Relaxed structures: Fm-3m Al(111) on Fm-3m Mg2Sn(111)

3 cells of Al(111) on 1 of Mg2Sn(111), with [11-2] along [10-1]; the film is strained by −2.2% and −2.2% in the plane and +1.9% along its normal. The learned potential PET-MAD placed the film on the substrate, for up to three pairs of terminations. DFT then relaxed up to 6 Å on each side of the interface, with the rest of the substrate held and the rest of the film rigid, and the same atoms of each slab alone.

The interface (Al18Mg12Sn6), relaxed in r2SCAN+rVV10:
36
Lattice="4.7641 0 0 -2.382 4.1258 0 0 0 50.4" pbc="T T F"
Mg -2.38 4.125 7.565
Sn 2.382 1.374 8.215
Mg 0.003 2.749 9.304
Mg 2.385 1.374 11.188
Sn 0 2.751 12.194
Mg 0 0 13.166
Mg 0 2.751 15.111
Sn 0 0 16.083
Mg 2.382 1.375 17.056
Mg 0 0 19.001
Sn 2.382 1.375 19.973
Mg 0 2.751 20.946
Mg 2.382 1.375 22.891
Sn 0 2.751 23.863
Mg 0.004 0.001 24.838
Mg 0.059 2.796 26.775
Sn 0.068 0.056 27.798
Mg 2.475 1.445 28.636
Al 1.72 3.661 30.824
Al -0.659 2.279 31.202
Al 1.701 0.884 31.285
Al 3.337 0.886 33.513
Al 0.946 2.299 33.527
Al -1.454 3.639 33.541
Al 0.144 0.906 35.885
Al 2.526 2.281 35.885
Al 0.144 3.656 35.885
Al 1.732 0.906 38.225
Al -0.65 2.281 38.225
Al 1.732 3.656 38.225
Al 3.325 0.9 40.561
Al 0.943 2.276 40.561
Al -1.439 3.651 40.561
Al 0.15 0.896 42.919
Al 2.532 2.272 42.919
Al 0.15 3.647 42.919

The strained slab of Fm-3m Al(111) alone (Al18), relaxed in r2SCAN+rVV10:
18
Lattice="4.7641 0 0 -2.382 4.1258 0 0 0 25.6" pbc="T T F"
Al 1.718 0.899 6.939
Al -0.664 2.274 6.937
Al 1.718 3.65 6.937
Al 3.313 0.898 9.291
Al 0.93 2.273 9.29
Al -1.452 3.649 9.29
Al 0.134 0.9 11.629
Al 2.516 2.275 11.629
Al 0.134 3.65 11.629
Al 1.722 0.9 13.97
Al -0.66 2.275 13.97
Al 1.722 3.65 13.97
Al 3.315 0.894 16.305
Al 0.933 2.27 16.305
Al -1.449 3.645 16.305
Al 0.14 0.89 18.663
Al 2.522 2.266 18.663
Al 0.14 3.641 18.663
